Relaxed surfaces of Li2RuSi3 (P63/mmc)

Miller indices refer to the conventional cell with roughly a = 5.0 Å, c = 7.8 Å. A slab's termination, or an adsorbate's site, needn't be the most stable one. Unless it was free, the lattice is the bulk crystal's, which may come from another functional.

A (10-10) slab (12 Li, 6 Ru and 18 Si atoms), relaxed in r2SCAN:
36
Lattice="4.9853 0 0 0 7.8876 0 0 0 25.9605" pbc="T T F"
Si 2.493 1.972 7.304
Li 0 0.347 7.48
Li 0 3.596 7.48
Si 1.223 5.916 8.006
Si 3.763 5.916 8.006
Ru 2.493 3.964 8.544
Ru 2.493 7.867 8.544
Si 1.251 1.972 9.439
Si 3.734 1.972 9.439
Si 2.493 5.916 10.122
Li 0 4.356 10.18
Li 0 7.476 10.18
Si 0 1.972 11.5
Li 2.493 0.431 11.551
Li 2.493 3.513 11.551
Si 1.28 5.916 12.287
Si 3.706 5.916 12.287
Ru 0 0 12.98
Ru 0 3.944 12.98
Si 1.28 1.972 13.674
Si 3.706 1.972 13.674
Li 2.493 4.375 14.409
Li 2.493 7.457 14.409
Si 0 5.916 14.46
Li 0 0.412 15.78
Si 2.493 1.972 15.838
Li 0 3.532 15.78
Si 1.251 5.916 16.521
Si 3.734 5.916 16.521
Ru 2.493 0.021 17.417
Ru 2.493 3.923 17.417
Si 1.223 1.972 17.954
Si 3.763 1.972 17.954
Li 0 4.291 18.481
Li 0 7.54 18.481
Si 2.493 5.916 18.656

A (21-30) slab (28 Li, 14 Ru and 42 Si atoms), relaxed in r2SCAN:
84
Lattice="7.8876 0 0 0 13.19 0 0 0 26.9566" pbc="T T F"
Si 1.972 9.853 7.29
Si 5.916 8.629 7.523
Li 0.356 12.172 8.294
Li 3.588 12.172 8.294
Si 5.916 10.885 8.44
Ru 0.003 9.445 8.492
Ru 3.941 9.445 8.492
Si 1.972 8.063 8.939
Si 1.972 1.353 8.958
Si 5.916 13.158 9.194
Li 4.319 6.856 9.303
Li 7.513 6.856 9.303
Si 1.972 10.339 9.756
Li 0.381 3.638 9.946
Li 3.563 3.638 9.946
Si 5.916 2.337 10.038
Si 5.916 9.052 10.003
Ru 3.964 0.965 10.137
Ru 7.868 0.965 10.137
Si 1.972 6.158 10.4
Si 1.972 12.739 10.634
Si 5.916 4.678 10.705
Li 4.373 11.302 10.857
Li 7.458 11.302 10.857
Si 1.972 1.921 11.366
Li 0.423 8.543 11.36
Li 3.52 8.543 11.36
Si 5.916 0.42 11.618
Ru 3.948 5.639 11.678
Ru 7.883 5.639 11.678
Si 5.916 7.089 11.656
Si 1.972 10.878 12.096
Si 1.972 4.226 12.168
Si 5.916 9.366 12.398
Li 4.359 2.778 12.505
Li 7.472 2.778 12.505
Si 1.972 6.688 12.8
Li 0.434 0.006 12.975
Li 3.51 0.006 12.975
Si 5.916 5.049 13.141
Si 5.916 11.823 13.241
Ru 0 10.364 13.478
Ru 3.944 10.364 13.478
Si 1.972 8.904 13.716
Si 1.972 2.488 13.816
Li 4.377 7.531 13.982
Li 7.454 7.531 13.982
Si 5.916 0.849 14.157
Li 0.415 4.759 14.451
Li 3.529 4.759 14.451
Si 1.972 11.361 14.559
Si 5.916 3.311 14.788
Si 5.916 9.849 14.861
Si 1.972 0.448 15.301
Ru 0.004 1.898 15.279
Ru 3.94 1.898 15.279
Si 1.972 7.118 15.339
Si 5.916 5.617 15.591
Li 4.367 12.185 15.597
Li 7.464 12.185 15.597
Li 0.429 9.425 16.1
Li 3.514 9.425 16.1
Si 1.972 2.859 16.251
Si 5.916 7.989 16.323
Si 5.916 1.379 16.556
Ru 0.02 6.572 16.819
Ru 3.924 6.572 16.819
Si 1.972 5.2 16.919
Li 4.325 3.9 17.011
Li 7.507 3.9 17.011
Si 1.972 11.676 16.954
Si 5.916 10.388 17.201
Li 0.375 0.681 17.654
Li 3.569 0.681 17.654
Si 1.972 7.57 17.763
Si 5.916 6.184 17.999
Si 5.916 12.664 18.017
Si 1.972 9.842 18.516
Ru 3.947 11.282 18.465
Ru 7.884 11.282 18.465
Li 4.3 8.555 18.662
Li 7.531 8.555 18.662
Si 1.972 12.099 19.433
Si 5.916 10.875 19.666

A (11-20) slab (20 Li, 10 Ru and 30 Si atoms), relaxed in r2SCAN:
60
Lattice="7.8876 0 0 0 8.6349 0 0 0 26.9071" pbc="T T F"
Si 1.972 0.611 7.277
Si 5.916 8.024 7.277
Ru 0 0 8.391
Ru 3.944 0 8.391
Si 5.916 1.433 8.595
Si 1.972 7.202 8.595
Li 0.382 2.699 8.704
Li 3.562 2.699 8.704
Li 4.326 5.935 8.704
Li 7.506 5.935 8.704
Si 5.916 3.565 9.66
Si 1.972 5.07 9.66
Si 1.972 0.671 9.789
Si 5.916 7.964 9.789
Ru 0 4.317 10.84
Ru 3.944 4.317 10.84
Li 4.362 1.393 11.027
Li 7.47 1.393 11.027
Li 0.418 7.242 11.027
Li 3.526 7.242 11.027
Si 1.972 2.881 11.087
Si 5.916 5.754 11.087
Si 5.916 3.467 12.099
Si 1.972 5.168 12.099
Si 1.972 0.792 12.206
Si 5.916 7.843 12.206
Ru 0 0 13.454
Ru 3.944 0 13.454
Si 5.916 1.474 13.454
Li 0.406 2.876 13.454
Li 3.538 2.876 13.454
Li 4.349 5.759 13.454
Li 7.482 5.759 13.454
Si 1.972 7.161 13.454
Si 1.972 0.792 14.701
Si 5.916 7.843 14.701
Si 5.916 3.467 14.809
Si 1.972 5.168 14.809
Si 1.972 2.881 15.82
Si 5.916 5.754 15.82
Li 4.362 1.393 15.88
Li 7.47 1.393 15.88
Li 0.418 7.242 15.88
Li 3.526 7.242 15.88
Ru 0 4.317 16.067
Ru 3.944 4.317 16.067
Si 1.972 0.671 17.119
Si 5.916 7.964 17.119
Si 5.916 3.565 17.247
Si 1.972 5.07 17.247
Li 0.382 2.699 18.203
Li 3.562 2.699 18.203
Li 4.326 5.935 18.203
Li 7.506 5.935 18.203
Si 5.916 1.433 18.312
Si 1.972 7.202 18.312
Ru 0 0 18.516
Ru 3.944 0 18.516
Si 1.972 0.611 19.63
Si 5.916 8.024 19.63
